AgInSnS4 (I-4)

This crystal was modelled from AgInSnTe4 (I-4; itself a constructed crystal) by replacing Te by S.

Method
The geometry is from r2SCAN (our DFT code, 500 eV cutoff) under symmetry constraints. Single-point runs followed with the hybrid HSE06 (VASP). Values from PBEsol (our DFT code) follow a separate relaxation.

Computing times, on virtual CPUs of a shared AMD EPYC server
Method | k-points | One run
r2SCAN (our DFT code) | 6×6×6 | 80 s on 1 CPU
PBEsol (our DFT code) | 6×6×6 | 44 s on 1 CPU
r2SCAN+SOC (our DFT code) | 6×6×6 | 2.4 min on 1 CPU
TASK (VASP) | 6×6×6 | not given
HSE06 (VASP) | 3×3×3 | not given
DD-r2SCANH (VASP) | 3×3×3 | not given
One run is the wall time to compute the 7-atom cell from scratch, at fixed geometry with those k-points, plus any analysis of its bands, orbitals and charges, which differs between methods. One run of DD-r2SCANH (VASP) leaves out the run for its permittivity.

The formation energy's elemental references include the S8 molecule. For the thermal conductivity, force constants were fitted to randomly displaced supercells, with k-meshes of their own, for the phonons' Boltzmann equation with three-phonon, four-phonon and isotope scattering. The crystal is perfect, ordered and at its 0 K volume, and conduction and scattering by electrons are left out. With r2SCAN or PBEsol, half of about 90 measured crystals came within a fifth and nine in ten within a factor of 2, not counting the softest and most anharmonic, for which no value is given. A learned potential lacks long-range dipole forces, and is typically 10 to 25% from DFT.

Properties
Property | Method and value
Band gap (eV) | r2SCAN gives 1.60, HSE06 gives 2.28, PBEsol gives 1.04
Formation energy (eV/atom) | r2SCAN gives −0.535, PBEsol gives −0.406
Volume per atom (Å³) | r2SCAN gives 25.54, PBEsol gives 24.35
Mean lattice thermal conductivity at 300 K (W/(m K)) | r2SCAN gives 2.29

In r2SCAN the gap is direct; the valence edge is mainly S p.

Stability
At 0 K, r2SCAN finds no imaginary vibration at the zone centre.

Structure
The crystal is tetragonal (I-4). Its primitive cell in POSCAR format:
AgInSnS4
1.0
-2.8657 2.8657 5.442
2.8657 -2.8657 5.442
2.8657 2.8657 -5.442
Ag In Sn S
1 1 1 4
Direct
0 0 0
0.25 0.75 0.5
0.5 0.5 0
0.4065 0.8839 0.0252
0.1161 0.1413 0.5226
0.8587 0.3813 0.9748
0.6187 0.5935 0.4774